Relaxed structures: BiPt on amorphous HfSiO4

The learned potential PET-MAD made the oxide and the electrode by melting and quenching. DFT then relaxed the atoms toward forces of 0.1 eV/Å.

A periodic stack of oxide and electrode (Bi24Hf19O76Pt24Si19), relaxed in r2SCAN:
162
Lattice="10.5 0 0 0 10.5 0 0 0 26.5922" pbc="T T T"
O 5.238 3.407 0.114
Si 3.651 3.74 0.219
O 7.247 4.963 0.212
Si 6.392 6.362 0.199
O 3.21 7.973 0.21
Si 6.847 3.392 0.323
Si 2.834 9.553 0.302
O 3.165 5.295 0.417
O 7.347 7.561 0.67
O 0.034 5.61 0.873
Si 10.304 9.861 0.97
O 6.677 10.362 0.967
O 3.953 10.378 1.113
Si 3.611 6.688 1.17
O 1.464 9.873 1.235
O 5.207 6.419 1.327
O 3.211 2.978 1.59
O 7.469 2.828 1.702
O 9.591 8.658 1.739
O 9.976 0.694 1.839
Si 5.33 10.477 1.952
Hf 7.67 8.707 2.216
O 0.344 2.853 2.369
Hf 0.316 4.824 2.639
O 2.897 7.009 2.56
O 5.574 9.061 2.774
Hf 8.85 2.128 2.875
O 5.194 1.153 3.005
Hf 1.202 0.923 3.074
Si 3.225 3.384 3.145
O 7.979 0.06 3.373
O 2.227 4.628 3.375
O 9.189 4.093 3.749
O 2.709 2.016 3.896
O 4.618 3.649 3.914
O 7.438 7.564 3.89
O 0.473 6.32 4.065
O 1.509 9.88 4.178
O 4.889 6.429 4.37
O 10.295 1.395 4.478
Hf 2.724 6.552 4.533
O 7.661 2.168 4.674
Hf 5.386 8.36 4.7
Si 7.511 0.519 4.864
Hf 4.633 1.568 4.978
O 3.526 8.351 5.245
O 6.028 10.484 5.232
Si 7.667 7.023 5.443
Hf 5.08 4.766 5.624
O 7.315 5.401 5.627
Si 0.029 6.592 5.624
Hf 8.755 3.889 5.67
O 9.169 7.441 5.822
O 3.23 5.196 5.912
O 8.57 0.074 5.992
Hf 2.055 9.587 6.03
O 3.432 0.467 6.051
Si 9.924 0.992 6.064
O 1.33 7.454 6.057
O 5.367 2.895 6.225
O 10.175 5.132 6.237
O 6.535 7.828 6.239
O 9.545 2.417 6.728
O 0.567 0.168 6.788
Bi 5.711 5.472 8.931
Bi 2.347 5.352 9.277
Bi 1.775 8.522 9.526
Bi 9.461 2.015 9.647
Bi 9.374 6.044 9.661
Bi 2.096 1.453 9.812
Bi 8.031 9.272 9.948
Pt 7.572 4.012 10.113
Pt 0.58 3.957 10.747
Bi 4.696 8.822 10.758
Bi 6.2 1.53 10.894
Pt 0.124 10.224 10.873
Pt 6.937 6.837 11.135
Pt 4.249 6.043 11.203
Pt 1.529 6.68 11.667
Pt 9.479 7.78 11.872
Pt 3.606 1.002 11.985
Pt 8.867 2.746 12.216
Bi 3.019 3.744 12.329
Pt 8.295 0.07 12.396
Bi 6.478 4.451 12.697
Bi 9.907 5.291 13.128
Bi 1.473 9.053 13.123
Bi 0.715 1.734 13.229
Bi 6.979 8.448 13.464
Pt 4.321 9.356 13.48
Bi 3.947 6.656 13.962
Bi 5.129 1.516 14.303
Pt 7.835 1.675 14.499
Pt 1.299 6.664 14.667
Pt 9.191 7.606 14.934
Pt 9.87 10.429 14.94
Pt 1.41 3.901 15.007
Pt 9.241 3.762 15.373
Pt 6.607 3.927 15.462
Pt 4.009 3.744 15.592
Pt 2.145 10.448 15.706
Pt 4.83 10.022 16.177
Pt 6.905 8.176 16.295
Pt 3.132 7.943 16.363
Pt 5.197 5.977 16.531
Bi 0.471 1.96 16.693
Bi 7.505 0.292 16.806
Bi 8.121 5.764 16.839
Bi 0.449 8.572 16.799
Bi 2.409 5.406 17.152
Bi 3.695 1.684 17.344
Bi 5.044 8.154 18.273
O 9.561 3.878 19.56
O 9.33 6.557 20.121
O 10.17 0.875 20.332
O 2.096 2.156 20.27
Si 8.752 5.016 20.379
O 7.164 4.87 20.512
Hf 0.226 2.73 20.7
O 7.788 0.128 21.28
O 4.018 3.637 21.277
Si 9.29 0.578 21.648
O 6.2 2.216 21.621
Si 2.9 2.572 21.622
Si 9.954 6.629 21.654
Hf 5.857 4.163 21.868
O 9.542 5.009 21.901
O 1.027 6.87 21.861
Si 6.591 0.777 22.173
O 9.336 2.191 22.226
O 1.541 3.35 22.323
O 5.392 10.227 22.33
O 9.111 7.64 22.576
O 3.246 1.458 22.771
O 9.934 10.173 22.784
O 4.728 5.471 23.043
O 6.632 7.246 23.099
O 2.046 9.315 23.09
O 7.128 4.093 23.437
Hf 2.049 7.288 23.498
O 7.351 1.11 23.647
Hf 3.861 10.184 23.58
O 4.06 7.889 23.731
Si 5.268 6.759 23.815
Si 8.036 7.655 23.799
Hf 8.468 2.927 23.992
Hf 1.347 3.348 24.331
O 1.536 5.499 24.439
Hf 0.571 10.091 24.369
O 0.481 1.593 24.492
O 7.77 9.052 24.568
O 0.668 7.869 24.839
O 9.967 4.064 24.863
O 8.602 6.588 24.879
O 5.184 10.472 25.078
Hf 7.018 0.127 25.441
O 5.624 6.545 25.387
O 2.502 10.147 25.438
Hf 10.357 6.03 25.539
O 2.861 3.137 25.564
O 7.522 2.364 25.804
O 9.868 10.06 26.05

A periodic stack of oxide and electrode (Bi24Hf19O76Pt24Si19), relaxed in r2SCAN:
162
Lattice="10.5 0 0 0 10.5 0 0 0 26.5629" pbc="T T T"
Si 9.662 6.813 0.026
Si 2.107 7.379 0.131
Hf 5.985 3.257 0.189
O 4.258 10.474 0.212
O 9.277 8.39 0.329
O 5.987 6.673 0.354
O 9.503 0.825 0.591
O 6.551 9.213 0.618
Si 5.704 0.06 0.942
O 2.051 8.773 0.965
O 4.426 4.612 1.059
Hf 2.602 0.386 1.369
O 9.39 6.166 1.509
O 2.374 6.362 1.518
Si 6.084 7.857 1.464
O 3.127 2.22 1.748
O 0.596 3.942 1.724
O 6.89 3.985 1.908
Hf 2.511 4.128 1.953
O 4.638 8.144 2.086
Si 9.728 0.924 2.212
O 5.651 0.446 2.472
O 7.257 7.611 2.504
O 0.847 0.702 2.595
Hf 9.411 4.306 2.669
Hf 9.104 8.147 2.709
O 8.994 10.086 2.749
O 9.192 2.32 2.797
Hf 2.749 7.824 2.891
O 3.041 9.905 3.186
Si 6.302 4.398 3.389
O 5.457 5.792 3.424
O 0.76 8.063 3.458
O 2.617 4.256 3.874
O 5.469 3.184 4.031
O 10.297 5.174 4.171
Hf 5.159 10.105 4.239
O 7.667 4.661 4.278
O 3.464 7.023 4.524
Hf 1.823 0.492 4.558
Si 5.075 6.781 4.708
O 9.102 8.093 4.69
O 5.666 8.285 4.73
Si 0.175 8.251 5.03
O 1.368 2.284 5.058
O 3.711 0.675 5.253
O 6.292 0.659 5.327
Si 2.268 3.618 5.34
O 0.763 9.665 5.539
Si 0.093 5.493 5.746
Hf 5.26 2.305 5.769
O 5.686 6.01 5.988
O 0.625 7.025 5.958
O 3.574 3.285 6.197
O 1.332 4.59 6.238
Hf 7.341 4.99 6.328
O 9.274 5.23 6.616
O 6.666 3.268 6.772
Bi 2.48 5.685 8.93
Bi 2.138 2.048 9.228
Bi 8.202 7.289 9.152
Bi 9.21 0.524 9.607
Bi 5.641 1.143 9.56
Bi 5.947 4.735 9.676
Bi 1.131 9.106 9.707
Bi 4.589 8.364 9.782
Pt 0.153 6.562 10.29
Bi 9.33 3.953 10.378
Pt 7.112 9.466 10.472
Pt 3.339 0.083 10.869
Pt 1.533 4.194 10.944
Pt 4.015 2.991 10.964
Pt 4.011 6.005 11.212
Pt 6.72 2.721 11.541
Pt 6.627 6.91 11.46
Pt 10.223 9.929 11.989
Pt 5.59 0.181 12.418
Bi 0.896 1.919 12.402
Bi 9.118 7.497 12.469
Bi 1.824 6.668 12.717
Pt 8.882 3.693 13.07
Bi 8.097 0.762 13.225
Pt 3.433 1.568 13.279
Bi 6.37 4.845 13.28
Pt 3.631 4.256 13.356
Pt 0.888 4.351 13.661
Bi 5.544 8.251 13.731
Bi 2.198 9.712 13.86
Pt 10.178 10 14.858
Pt 10.321 2.187 15.149
Bi 5.43 1.21 15.156
Pt 9.592 7.382 15.166
Pt 7.655 2.734 15.397
Pt 7.485 9.284 15.472
Pt 9.518 4.813 15.562
Bi 2.395 3.221 15.699
Pt 5.22 4.206 15.702
Pt 3.444 8.022 15.691
Pt 1.421 6.035 15.78
Pt 6.043 6.892 16.31
Bi 1.021 8.506 16.929
Bi 8.809 0.773 16.988
Bi 5.21 9.375 17.25
Bi 7.433 4.629 17.376
Bi 3.736 5.822 17.388
Bi 8.368 7.716 17.563
O 2.379 2.401 20.069
O 5.022 3.34 20.089
O 4.44 0.706 20.209
O 3.422 8.685 20.326
Si 3.935 2.215 20.409
O 7.684 2.831 21.05
O 2.184 6.262 21.161
Si 3.368 7.364 21.195
O 4.857 6.701 21.302
O 10.24 1.93 21.585
Hf 3.973 10.046 21.748
Hf 6.024 3.375 21.8
Hf 1.577 2.106 21.858
O 8.31 10.222 22.126
O 3.915 2.252 22.166
O 1.982 0.128 22.308
Hf 8.511 1.661 22.384
O 5.814 9.509 22.382
O 6.852 5.338 22.478
Si 1.529 5.6 22.503
O 1.794 4.015 22.59
O 0.001 6.039 22.67
Si 5.405 6.071 22.686
O 3.15 8.122 22.691
O 4.586 4.657 22.795
Si 7.326 9.219 22.906
O 7.849 7.702 22.956
O 6.416 1.864 23.138
Hf 8.686 5.923 23.404
O 8.798 3.804 23.577
O 2.49 5.965 23.815
O 4.985 7.021 23.943
O 3.933 10.415 23.93
O 1.831 2.032 24.07
Hf 3.498 3.634 24.141
Si 3.354 7.337 24.189
Hf 1.867 10.31 24.327
Hf 5.603 0.685 24.541
O 8.748 1.454 24.527
O 7.226 9.77 24.509
O 10.479 9.817 24.618
Si 8.894 3.009 24.994
O 2.419 8.412 25.038
O 4.669 2.357 25.151
O 5.181 4.72 25.332
O 8.849 6.212 25.323
Si 1.329 2.519 25.6
O 10.364 3.144 25.653
Hf 8.941 10.104 25.746
O 2.374 3.717 25.885
O 3.512 6.687 25.947
O 7.724 3.522 25.958
O 0.722 6.754 26.144
O 1.608 1.008 26.199
Si 4.752 5.748 26.506
O 6.455 1.197 26.557

A periodic stack of oxide and electrode (Bi24Hf19O76Pt24Si19), relaxed in r2SCAN:
162
Lattice="10.5 0 0 0 10.5 0 0 0 27.2978" pbc="T T T"
O 0.131 8.581 0.081
O 9.456 3.454 0.187
Hf 1.983 9.194 0.21
O 4.098 9.812 0.197
Si 9.088 8.782 0.441
O 2.133 3.177 0.545
O 5.872 7.679 0.679
O 8.708 10.353 0.708
Hf 7.704 4.075 0.813
O 1.58 0.411 0.942
O 4.609 1.678 1.198
Hf 0.307 4.35 1.225
O 2.911 7.715 1.542
O 7.369 2.035 1.737
O 8.777 7.948 1.78
Si 7.808 0.444 1.904
Hf 2.485 1.798 1.97
Hf 4.923 8.8 1.952
O 8.963 5.037 2.099
O 6.05 4.346 2.202
O 6.405 10.171 2.215
O 0.743 6.286 2.313
O 0.721 2.858 2.618
Si 1.955 7.262 2.796
O 3.525 10.146 2.76
Hf 5.629 2.407 2.963
Hf 9.351 6.748 3.196
O 8.742 0.366 3.255
O 3.701 2.936 3.259
O 1.32 8.74 3.255
O 4.938 7.531 3.532
Hf 5.795 5.593 3.889
Si 2.368 9.886 3.869
O 1.886 0.96 3.964
O 7.502 6.481 4.021
O 2.573 6.539 4.13
Hf 0.073 2.082 4.418
O 9.016 8.435 4.458
O 5.26 1.353 4.609
O 6.396 3.778 4.649
O 8.797 2.822 4.651
Si 8.916 10.051 4.676
O 10.229 5.829 4.926
O 10.167 0.312 5.318
Hf 3.362 2.439 5.308
O 2.901 9.347 5.253
O 1.334 3.116 5.508
Hf 3.989 7.701 5.58
O 7.571 10.002 5.596
Si 7.622 3.295 5.659
O 3.57 4.327 5.676
O 5.666 6.444 5.737
Hf 7.24 7.875 5.675
Hf 1.799 5.326 5.811
O 5.459 8.962 6.227
Si 9.465 5.66 6.418
O 8.29 4.53 6.472
Hf 5.794 0.569 6.553
O 7.067 2.139 6.61
O 4.018 1.426 6.845
O 2.761 6.747 6.759
O 8.625 7.017 6.784
O 0.306 5.297 7.244
Bi 8.919 1.118 8.922
Bi 6.442 7.77 9.165
Bi 0.664 8.261 9.177
Pt 6.346 10.484 9.231
Bi 3.696 9.881 9.407
Bi 1.587 2.185 9.891
Bi 2.725 5.913 10.034
Pt 8.548 9.152 10.148
Bi 9.509 5.157 10.342
Pt 0.319 10.419 10.736
Pt 9.531 2.344 11.391
Pt 4.928 8.251 11.414
Bi 6.942 1.566 11.508
Pt 2.259 8.149 11.548
Pt 1.248 4.267 11.646
Pt 7.522 7.158 11.622
Pt 2.825 0.516 11.745
Pt 10.116 7.739 11.718
Pt 7.427 4.211 11.857
Bi 5.134 5.618 12.031
Bi 3.497 2.951 12.868
Pt 9.313 5.651 13.242
Bi 0.244 10.023 13.523
Bi 1.831 6.232 13.66
Bi 4.557 9.983 13.694
Bi 0.091 3.116 13.855
Pt 8.614 1.27 14.101
Pt 4.305 7.238 14.108
Bi 7.527 7.897 14.297
Pt 2.289 1.093 14.491
Bi 6.745 3.375 14.516
Pt 10.333 7.602 14.924
Pt 6.404 0.578 15.461
Pt 3.804 4.99 15.533
Pt 2.392 8.993 15.707
Pt 4.403 2.332 15.758
Bi 9.047 5.301 16.031
Pt 6.403 6.058 16.118
Pt 8.73 9.679 16.056
Pt 5.311 8.721 16.34
Bi 1.837 3.094 16.473
Pt 0.651 0.528 16.592
Bi 8.687 1.75 16.915
Bi 3.487 7.006 17.275
Bi 3.807 0.194 17.374
Bi 0.282 8.427 17.48
Bi 5.539 3.935 17.595
Bi 7.393 8.039 17.809
O 0.683 4.719 20.348
O 8.963 6.594 20.71
O 3.18 3.341 20.819
O 8.701 3.951 20.754
O 7.675 9.444 20.758
Si 9.732 5.178 21
O 5.553 0.662 21.326
Si 1.934 4.266 21.335
O 6.208 3.495 21.446
O 8.021 1.536 21.5
Si 7.099 0.197 21.61
Si 7.765 3.116 21.766
Hf 4.687 2.408 21.858
O 2.496 5.674 21.932
Hf 8.059 7.881 21.962
O 1.29 3.385 22.563
O 10.036 5.247 22.57
O 6.388 7.141 22.7
O 2.314 8.216 22.749
O 7.34 10.029 23.13
Si 2.472 6.672 23.198
O 2.451 1.189 23.32
O 8.085 3.471 23.326
O 9.378 7.623 23.419
O 3.738 3.388 23.536
O 5.744 1.912 23.701
Si 2.206 2.747 23.713
Si 10.056 6.205 23.849
O 3.97 6.519 23.892
Hf 2.736 9.783 23.858
Si 5.588 6.599 24
O 4.63 9.632 24.122
O 6.199 5.044 24.23
O 1.171 6.334 24.184
Hf 6.132 0.195 24.591
Si 7.738 4.376 24.623
O 8.969 5.421 24.855
O 1.704 3.122 25.193
Hf 5.056 3.317 25.157
O 6.027 7.372 25.344
O 2.066 9.412 25.567
O 7.094 3.43 25.824
O 4.321 1.59 25.908
O 3.781 4.417 26.161
Si 2.23 4.05 26.457
O 6.333 0.334 26.589
O 8.101 8.217 26.57
Si 6.826 7.223 26.773
O 1.2 5.2 26.9
O 7.272 5.707 27.075
Si 4.862 0.714 27.188
